Cubic Cu4OsN4 from first principles

This crystal was modelled from Mg4ReN4 (P-43m; itself a randomly generated crystal) by replacing Re by Os, then replacing Mg by Cu.

Structure relaxed by PBEsol in the program Quantum ESPRESSO. Relaxed separately: the machine-learned potential PET-OMat-S.

Computing times, on virtual CPUs of a shared server
Method | k-points | One run
PBEsol (Quantum ESPRESSO) | 7×7×7 | 2.1 min on 2 CPUs
PET-OMat-S | n/a | under 1 s on 1 CPU
One run is the wall time to compute the 9-atom cell from scratch, at fixed geometry with those k-points, plus any analysis of its bands, orbitals and charges, which differs between methods.

A machine-learned potential finds that this structure, once disturbed, distorts and gains at least 124 meV per atom.

data_Cu4OsN4
_symmetry_space_group_name_H-M 'P-43m'
_symmetry_Int_Tables_number 215
_cell_length_a 4.619
_cell_length_b 4.619
_cell_length_c 4.619
_cell_angle_alpha 90
_cell_angle_beta 90
_cell_angle_gamma 90
loop_
_atom_site_label
_atom_site_fract_x
_atom_site_fract_y
_atom_site_fract_z
N1 0.2701 0.2701 0.2701
Cu1 0 0 0.5
Cu2 0 0 0
Os1 0.5 0.5 0.5

Os has 4 N at 1.84 Å.

Property | PBEsol | PET-OMat-S
Formation energy (eV/atom) | 0.567 | 0.576
Volume per atom (Å³) | 10.95 | 11.48

It has no band gap in PBEsol.

At 0 K, PET-OMat-S finds it unstable, with imaginary vibration at the zone centre (down to 105i cm⁻¹). In PBEsol it is unstable against its elements.